Relaxed structures: I4/mcm W5Si3(110) on P4/mcc NbTe4(110)

4 cells of W5Si3(110) on 2 of NbTe4(110), with [1-1-1] along [001]; the film is strained by +0.4% and −4.8% in the plane and +2.2% along its normal. The learned potential PET-MAD placed the film on the substrate, for up to three pairs of terminations. DFT then relaxed up to 6 Å on each side of the interface, with the rest of the substrate held and the rest of the film rigid, and the same atoms of each slab alone.

The interface (12 Nb, 48 Si, 48 Te and 80 W atoms), relaxed in r2SCAN+rVV10:
188
Lattice="6.8945 0 0 0 18.5252 0 0 0 40.96" pbc="T T F"
Te 3.449 0.589 6.767
Te 0.001 8.68 6.774
Te 3.449 9.852 6.767
Te 0.001 17.942 6.774
Te 0.004 1.968 7.753
Te 3.446 7.304 7.755
Te 0.004 11.231 7.753
Te 3.446 16.567 7.755
Nb 1.727 0.001 9.002
Nb 5.176 0.002 9.002
Nb 1.727 9.263 9.002
Nb 5.176 9.264 9.002
Te 3.448 2.227 9.682
Te 0.002 7.031 9.687
Te 3.448 11.49 9.682
Te 0.002 16.294 9.687
Te 6.893 0.85 11.175
Te 3.449 8.408 11.178
Te 6.893 10.113 11.175
Te 3.449 17.671 11.178
Te 6.893 3.738 11.252
Te 3.445 5.525 11.252
Te 6.893 13.001 11.252
Te 3.445 14.788 11.252
Te 3.447 2.468 12.596
Te 0 6.794 12.596
Te 3.447 11.731 12.596
Te 0 16.057 12.596
Nb 1.724 4.631 13.445
Nb 5.171 4.631 13.445
Nb 1.724 13.894 13.445
Nb 5.171 13.894 13.445
Te 0 2.468 14.294
Te 3.447 6.794 14.294
Te 0 11.731 14.294
Te 3.447 16.057 14.294
Te 0.16 17.782 15.502
Te 3.484 3.899 15.626
Te 6.892 5.535 15.59
Te 3.429 12.971 15.587
Te 0.019 14.85 15.552
Te 6.766 8.433 15.998
Te 3.323 10.015 15.958
Te 4.048 1.129 16.562
Te 6.801 11.638 17.078
Te 3.334 16.253 17.17
Te 0.61 2.429 17.36
Nb 1.645 18.502 17.579
Te 3.354 7.308 17.739
Nb 5.146 9.439 18.137
Nb 1.468 9.368 18.158
Nb 5.525 1.412 19.11
Te 4.986 4.245 19.058
Te 3.262 11.203 19.073
Te 6.628 17.337 19.142
Te 6.785 7.622 19.674
Te 1.548 4.61 19.979
Te 6.696 10.995 19.962
Te 4.929 14.235 20.038
Te 3.2 18.522 19.961
W 1.93 9.06 21.272
Si 5.871 2.491 21.373
W 6.177 5.404 21.364
Si 4 7.249 21.351
W 4.468 9.902 21.409
Si 0.763 16.145 21.418
W 0.982 0.656 21.451
W 3.739 4.388 21.52
Si 2.432 11.862 21.525
W 5.45 18.269 21.541
W 0.314 13.501 21.565
W 2.722 14.459 21.657
W 3.677 1.702 22.357
W 1.08 3.292 22.377
W 1.968 6.333 22.368
W 6.193 7.934 22.39
W 5.456 15.576 22.445
W 2.798 17.189 22.403
W 0.353 10.865 22.525
W 4.58 12.564 22.467
Si 1.852 0.96 23.798
W 6.24 1.329 23.789
W 5.399 3.626 23.779
Si 2.903 4.023 23.833
Si 0.123 5.552 23.766
W 4.543 5.969 23.792
W 3.691 8.262 23.791
Si 1.234 8.611 23.752
Si 5.298 10.206 23.812
W 2.834 10.592 23.822
W 0.262 17.529 23.76
W 1.987 12.903 23.927
Si 6.406 13.311 23.881
Si 3.614 14.872 23.88
W 1.118 15.241 23.906
Si 4.658 17.87 23.851
W 3.706 1.676 25.201
W 1.057 3.312 25.219
W 1.97 6.283 25.195
W 6.26 7.946 25.215
W 4.536 12.571 25.241
W 2.796 17.208 25.229
W 0.263 10.916 25.263
W 5.456 15.562 25.256
Si 5.83 2.494 26.142
Si 4.111 7.125 26.129
W 1.024 0.64 26.223
W 3.765 4.359 26.221
W 6.196 5.263 26.215
W 2.041 8.962 26.221
W 4.479 9.871 26.238
Si 2.418 11.692 26.175
Si 0.659 16.435 26.163
W 5.488 18.249 26.226
W 0.319 13.607 26.276
W 2.756 14.518 26.255
Si 3.258 0.171 27.289
Si 2.396 2.486 27.286
Si 1.534 4.803 27.289
Si 0.673 7.118 27.286
Si 6.705 9.434 27.289
Si 5.844 11.749 27.286
Si 4.981 14.065 27.289
Si 4.12 16.38 27.286
W 4.631 2.019 28.333
W 0.158 2.953 28.328
W 2.908 6.65 28.333
W 5.329 7.584 28.328
W 1.184 11.281 28.333
W 3.605 12.215 28.328
W 6.355 15.912 28.333
W 1.881 16.846 28.328
Si 6.705 0.172 28.429
Si 4.981 4.803 28.429
Si 3.257 9.434 28.429
Si 1.534 14.065 28.429
W 1.949 0.994 29.34
W 2.841 3.98 29.339
W 0.226 5.625 29.34
W 1.117 8.611 29.339
W 5.396 10.257 29.34
W 6.288 13.242 29.339
W 3.673 14.888 29.34
W 4.565 17.874 29.339
W 6.277 1.324 30.726
W 5.408 3.651 30.725
W 4.553 5.955 30.726
W 3.684 8.282 30.725
W 2.829 10.586 30.726
W 1.961 12.914 30.725
W 1.106 15.217 30.726
W 0.237 17.545 30.725
Si 3.794 1.707 30.752
Si 0.998 3.265 30.75
Si 2.071 6.338 30.752
Si 6.168 7.897 30.75
Si 0.347 10.97 30.752
Si 4.445 12.528 30.75
Si 5.518 15.601 30.752
Si 2.721 17.159 30.75
W 1.914 0.977 32.158
W 2.878 3.996 32.158
W 0.19 5.608 32.158
W 1.154 8.627 32.158
W 5.361 10.239 32.158
W 6.325 13.259 32.158
W 3.638 14.871 32.158
W 4.602 17.89 32.158
W 4.617 2.011 33.112
W 0.179 2.957 33.115
W 2.893 6.643 33.112
W 5.35 7.589 33.115
W 1.17 11.274 33.112
W 3.626 12.22 33.115
W 6.341 15.905 33.112
W 1.903 16.851 33.115
Si 6.707 0.17 33.23
Si 4.984 4.801 33.23
Si 3.26 9.432 33.23
Si 1.536 14.064 33.23
Si 3.258 0.171 34.265
Si 2.4 2.487 34.27
Si 1.535 4.802 34.265
Si 0.676 7.119 34.27
Si 6.705 9.434 34.265
Si 5.847 11.75 34.27
Si 4.982 14.065 34.265
Si 4.124 16.381 34.27

The strained slab of I4/mcm W5Si3(110) alone (48 Si and 80 W atoms), relaxed in r2SCAN+rVV10:
128
Lattice="6.8945 0 0 0 18.5252 0 0 0 26.88" pbc="T T F"
Si 5.828 2.506 6.95
Si 4.104 7.138 6.951
Si 2.38 11.769 6.951
Si 0.657 16.4 6.95
W 0.999 0.651 7.238
W 3.762 4.36 7.239
W 6.17 5.282 7.238
W 2.038 8.991 7.239
W 4.447 9.914 7.238
W 0.314 13.623 7.239
W 2.723 14.545 7.238
W 5.485 18.254 7.239
W 3.622 1.656 7.973
W 1.139 3.354 7.973
W 1.898 6.288 7.973
W 6.311 7.986 7.973
W 0.175 10.919 7.973
W 4.587 12.617 7.973
W 5.346 15.55 7.973
W 2.863 17.249 7.973
W 6.262 1.365 9.448
W 4.538 5.996 9.449
W 2.815 10.627 9.449
W 1.091 15.259 9.448
Si 1.852 0.941 9.504
W 5.396 3.64 9.453
Si 2.911 4.066 9.504
Si 0.128 5.571 9.504
W 3.672 8.272 9.454
Si 1.188 8.697 9.504
Si 5.299 10.203 9.504
W 1.949 12.903 9.454
Si 6.359 13.328 9.504
Si 3.576 14.834 9.504
W 0.225 17.534 9.454
Si 4.635 17.959 9.504
W 3.705 1.684 10.838
W 1.057 3.323 10.838
W 1.982 6.315 10.838
W 6.228 7.955 10.838
W 0.258 10.946 10.838
W 4.504 12.586 10.838
W 5.429 15.578 10.838
W 2.78 17.217 10.838
Si 5.828 2.502 11.787
Si 4.104 7.134 11.787
Si 2.381 11.765 11.787
Si 0.657 16.396 11.787
W 1.005 0.652 11.884
W 3.757 4.357 11.884
W 6.176 5.283 11.884
W 2.034 8.989 11.884
W 4.452 9.914 11.885
W 0.31 13.62 11.884
W 2.729 14.546 11.884
W 5.481 18.251 11.884
Si 3.243 0.189 12.922
Si 2.382 2.504 12.918
Si 1.52 4.82 12.922
Si 0.658 7.136 12.918
Si 6.691 9.451 12.922
Si 5.829 11.767 12.918
Si 4.967 14.083 12.922
Si 4.106 16.398 12.918
W 4.617 2.036 13.966
W 0.143 2.97 13.961
W 2.893 6.668 13.966
W 5.314 7.602 13.961
W 1.17 11.299 13.966
W 3.59 12.233 13.961
W 6.34 15.93 13.966
W 1.867 16.864 13.961
Si 6.69 0.189 14.061
Si 4.966 4.821 14.061
Si 3.243 9.452 14.061
Si 1.519 14.083 14.061
W 1.935 1.012 14.973
W 2.827 3.998 14.971
W 0.211 5.643 14.973
W 1.103 8.629 14.971
W 5.382 10.274 14.973
W 6.274 13.26 14.971
W 3.658 14.906 14.973
W 4.55 17.891 14.971
W 6.262 1.341 16.358
Si 3.78 1.725 16.384
Si 0.983 3.283 16.383
W 5.393 3.669 16.358
W 4.538 5.973 16.358
Si 2.056 6.356 16.384
Si 6.154 7.914 16.383
W 3.67 8.3 16.358
W 2.815 10.604 16.358
Si 0.333 10.987 16.384
Si 4.43 12.546 16.383
W 1.946 12.931 16.358
W 1.091 15.235 16.358
Si 5.503 15.618 16.384
Si 2.707 17.177 16.383
W 0.223 17.562 16.358
W 1.899 0.995 17.79
W 2.864 4.014 17.791
W 0.176 5.626 17.79
W 1.14 8.645 17.791
W 5.347 10.257 17.79
W 6.311 13.276 17.791
W 3.623 14.888 17.79
W 4.587 17.908 17.791
W 4.603 2.029 18.744
W 0.165 2.975 18.747
W 2.879 6.66 18.744
W 5.335 7.606 18.747
W 1.155 11.292 18.744
W 3.612 12.238 18.747
W 6.326 15.923 18.744
W 1.888 16.869 18.747
Si 6.693 0.188 18.862
Si 4.969 4.819 18.862
Si 3.245 9.45 18.862
Si 1.522 14.082 18.862
Si 3.244 0.189 19.897
Si 2.385 2.505 19.903
Si 1.52 4.82 19.897
Si 0.662 7.136 19.903
Si 6.691 9.451 19.897
Si 5.833 11.768 19.903
Si 4.967 14.082 19.897
Si 4.109 16.399 19.903

The interface (12 Nb, 48 Si, 48 Te and 80 W atoms), relaxed in r2SCAN+rVV10:
188
Lattice="6.8945 0 0 0 18.5252 0 0 0 43.2" pbc="T T F"
Te 3.449 0.589 7.377
Te 0.001 8.68 7.384
Te 3.449 9.852 7.377
Te 0.001 17.942 7.384
Te 0.004 1.968 8.363
Te 3.446 7.304 8.365
Te 0.004 11.231 8.363
Te 3.446 16.567 8.365
Nb 1.727 0.001 9.612
Nb 5.176 0.002 9.612
Nb 1.727 9.263 9.612
Nb 5.176 9.264 9.612
Te 3.448 2.227 10.292
Te 0.002 7.031 10.297
Te 3.448 11.49 10.292
Te 0.002 16.294 10.297
Te 6.893 0.85 11.784
Te 3.449 8.408 11.788
Te 6.893 10.113 11.784
Te 3.449 17.671 11.788
Te 6.893 3.738 11.862
Te 3.445 5.525 11.862
Te 6.893 13.001 11.862
Te 3.445 14.788 11.862
Te 3.447 2.468 13.206
Te 0 6.794 13.206
Te 3.447 11.731 13.206
Te 0 16.057 13.206
Nb 1.724 4.631 14.055
Nb 5.171 4.631 14.055
Nb 1.724 13.894 14.055
Nb 5.171 13.894 14.055
Te 0 2.468 14.904
Te 3.447 6.794 14.904
Te 0 11.731 14.904
Te 3.447 16.057 14.904
Te 3.426 12.973 16.105
Te 6.866 5.587 16.189
Te 0.001 14.75 16.185
Te 3.454 3.983 16.261
Te 0.072 17.692 16.351
Te 3.04 9.928 16.67
Te 3.544 0.977 16.806
Te 6.432 8.54 17.049
Te 0.105 2.275 17.919
Te 6.393 11.459 17.85
Te 3.551 16.34 17.854
Nb 1.61 18.436 18.579
Nb 5.487 18.456 18.611
Nb 1.51 9.613 18.895
Nb 4.403 9.904 19.08
Te 3.215 7.323 19.215
Te 2.412 12.25 19.335
Te 0.078 16.202 19.498
Te 3.533 3.571 20.371
Te 6.532 8.179 20.625
Te 0.203 1.085 20.654
Te 3.518 17.736 20.729
Te 5.348 12.553 20.766
Te 2.808 9.837 21.562
Si 3.563 7.155 21.872
Si 1.837 12.516 21.918
Si 0.14 16.724 22.01
Si 5.241 3.112 22.076
Si 0.93 5.25 23.019
Si 2.697 0.763 23.102
W 0.52 2.477 23.107
W 3.012 3.542 23.124
W 5.762 7.151 23.142
W 1.363 8.032 23.11
Si 6.154 9.94 23.147
W 4.055 11.796 23.111
Si 4.446 14.634 23.11
W 6.59 12.696 23.172
W 2.352 16.381 23.174
W 4.87 17.342 23.191
W 4.866 1.463 24.014
W 4.016 9.097 24.027
W 1.423 10.731 23.998
W 2.316 13.775 24.036
W 6.639 15.292 24.045
W 0.508 18.411 23.955
W 5.687 4.576 24.076
W 3.068 6.084 24.069
W 3.127 18.068 25.446
W 2.233 1.84 25.484
Si 6.656 2.254 25.487
Si 3.881 3.738 25.486
W 1.401 4.175 25.47
W 0.527 6.458 25.477
Si 4.926 6.855 25.491
Si 2.158 8.399 25.471
W 6.575 8.787 25.486
W 5.71 11.099 25.499
Si 3.238 11.511 25.473
Si 0.48 13.007 25.508
W 4.888 13.437 25.488
W 4.011 15.734 25.5
Si 1.518 16.131 25.508
Si 5.628 17.674 25.51
W 1.378 10.77 26.847
W 4.807 1.503 26.864
W 5.738 4.469 26.891
W 3.086 6.149 26.9
W 4.026 9.105 26.858
W 2.317 13.742 26.886
W 6.551 15.409 26.881
W 0.591 18.384 26.851
Si 2.699 0.673 27.803
Si 0.964 5.311 27.804
Si 6.146 9.945 27.809
Si 4.43 14.575 27.813
W 0.625 2.532 27.897
W 3.045 3.465 27.901
W 5.795 7.163 27.897
W 1.322 8.096 27.901
W 4.072 11.795 27.897
W 6.493 12.727 27.901
W 2.348 16.426 27.897
W 4.769 17.359 27.901
Si 6.144 0.684 28.939
Si 5.282 3 28.943
Si 4.421 5.315 28.939
Si 3.558 7.631 28.943
Si 2.697 9.946 28.939
Si 1.835 12.262 28.943
Si 0.973 14.578 28.939
Si 0.111 16.894 28.943
W 1.485 0.216 29.987
W 3.906 1.15 29.982
W 6.656 4.847 29.987
W 2.182 5.781 29.982
W 4.932 9.478 29.987
W 0.458 10.412 29.982
W 3.208 14.11 29.987
W 5.629 15.044 29.982
Si 1.834 3 30.082
Si 0.111 7.631 30.082
Si 5.282 12.263 30.082
Si 3.558 16.894 30.082
W 6.593 2.176 30.997
W 3.97 3.823 30.999
W 4.87 6.808 30.997
W 2.246 8.454 30.999
W 3.146 11.439 30.997
W 0.523 13.086 30.999
W 1.422 16.07 30.997
W 5.693 17.717 30.999
Si 4.751 1.443 32.379
W 2.256 1.851 32.387
W 1.413 4.149 32.39
Si 5.814 4.557 32.382
Si 3.027 6.074 32.379
W 0.532 6.482 32.387
W 6.583 8.78 32.39
Si 4.091 9.188 32.382
Si 1.303 10.705 32.379
W 5.703 11.114 32.387
W 4.86 13.411 32.39
Si 2.367 13.82 32.382
Si 6.474 15.336 32.379
W 3.98 15.745 32.387
W 3.136 18.043 32.39
Si 0.644 18.451 32.382
W 6.571 2.255 33.817
W 3.993 3.742 33.816
W 4.848 6.886 33.817
W 2.27 8.373 33.816
W 3.124 11.517 33.817
W 0.546 13.005 33.816
W 1.401 16.149 33.817
W 5.717 17.636 33.816
W 1.453 0.214 34.709
W 3.944 1.144 34.706
W 6.624 4.845 34.709
W 2.221 5.775 34.706
W 4.9 9.476 34.709
W 0.497 10.406 34.706
W 3.176 14.108 34.709
W 5.668 15.038 34.706
Si 1.839 2.994 34.87
Si 0.115 7.625 34.87
Si 5.286 12.256 34.87
Si 3.562 16.887 34.87
Si 6.145 0.68 35.824
Si 4.422 5.311 35.824
Si 2.698 9.943 35.824
Si 0.974 14.574 35.824

The strained slab of I4/mcm W5Si3(110) alone (48 Si and 80 W atoms), relaxed in r2SCAN+rVV10:
128
Lattice="6.8945 0 0 0 18.5252 0 0 0 26.88" pbc="T T F"
Si 5.282 3.087 6.549
Si 3.558 7.719 6.549
Si 1.835 12.35 6.549
Si 0.111 16.981 6.549
Si 2.697 0.772 7.469
Si 0.973 5.403 7.469
Si 6.144 10.034 7.469
Si 4.42 14.666 7.469
W 0.58 2.614 7.694
W 3.091 3.561 7.694
W 5.75 7.245 7.694
W 1.367 8.193 7.694
W 4.027 11.877 7.694
W 6.538 12.824 7.694
W 2.303 16.508 7.694
W 4.814 17.455 7.694
W 0.501 0.026 8.532
W 4.892 1.518 8.532
W 5.672 4.657 8.532
W 3.169 6.149 8.532
W 3.948 9.289 8.532
W 1.445 10.781 8.532
W 2.224 13.92 8.532
W 6.616 15.412 8.532
W 2.258 1.911 9.955
Si 6.66 2.356 10.009
Si 3.903 3.82 10.01
W 1.411 4.265 9.955
W 0.535 6.543 9.955
Si 4.936 6.988 10.009
Si 2.18 8.451 10.01
W 6.582 8.896 9.955
W 5.705 11.174 9.955
Si 3.212 11.619 10.009
Si 0.456 13.082 10.01
W 4.858 13.527 9.955
W 3.982 15.805 9.955
Si 1.489 16.25 10.009
Si 5.627 17.714 10.01
W 3.135 18.159 9.955
W 4.814 1.604 11.375
W 5.749 4.572 11.375
W 3.091 6.235 11.375
W 4.026 9.204 11.375
W 1.367 10.866 11.375
W 2.302 13.835 11.375
W 6.538 15.498 11.375
W 0.579 18.466 11.375
Si 2.696 0.772 12.296
Si 0.972 5.403 12.296
Si 6.143 10.035 12.296
Si 4.419 14.666 12.296
W 0.625 2.622 12.394
W 3.045 3.554 12.399
W 5.795 7.253 12.394
W 1.322 8.185 12.399
W 4.072 11.884 12.394
W 6.493 12.817 12.399
W 2.348 16.515 12.394
W 4.769 17.448 12.399
Si 6.144 0.773 13.437
Si 5.282 3.089 13.44
Si 4.421 5.404 13.437
Si 3.558 7.721 13.44
Si 2.697 10.036 13.437
Si 1.835 12.352 13.44
Si 0.973 14.667 13.437
Si 0.111 16.983 13.44
W 1.485 0.305 14.484
W 3.906 1.239 14.479
W 6.656 4.936 14.484
W 2.182 5.871 14.479
W 4.932 9.568 14.484
W 0.458 10.502 14.479
W 3.208 14.199 14.484
W 5.629 15.133 14.479
Si 1.834 3.09 14.58
Si 0.111 7.721 14.58
Si 5.282 12.352 14.58
Si 3.558 16.983 14.58
W 6.593 2.266 15.495
W 3.97 3.913 15.497
W 4.87 6.897 15.495
W 2.246 8.544 15.497
W 3.146 11.529 15.495
W 0.523 13.175 15.497
W 1.422 16.16 15.495
W 5.693 17.807 15.497
Si 0.644 0.015 16.879
Si 4.751 1.532 16.877
W 2.256 1.941 16.885
W 1.413 4.238 16.888
Si 5.814 4.647 16.879
Si 3.027 6.163 16.877
W 0.532 6.572 16.885
W 6.583 8.87 16.888
Si 4.091 9.278 16.879
Si 1.303 10.795 16.877
W 5.703 11.203 16.885
W 4.86 13.501 16.888
Si 2.367 13.909 16.879
Si 6.474 15.426 16.877
W 3.98 15.834 16.885
W 3.136 18.132 16.888
W 6.571 2.344 18.314
W 3.993 3.832 18.313
W 4.848 6.976 18.314
W 2.27 8.463 18.313
W 3.124 11.607 18.314
W 0.546 13.094 18.313
W 1.401 16.238 18.314
W 5.717 17.725 18.313
W 1.453 0.303 19.206
W 3.944 1.233 19.203
W 6.624 4.935 19.206
W 2.221 5.865 19.203
W 4.9 9.566 19.206
W 0.497 10.496 19.203
W 3.176 14.197 19.206
W 5.668 15.127 19.203
Si 1.839 3.083 19.367
Si 0.115 7.714 19.367
Si 5.286 12.346 19.367
Si 3.562 16.977 19.367
Si 6.145 0.77 20.322
Si 4.422 5.401 20.322
Si 2.698 10.032 20.322
Si 0.974 14.664 20.322
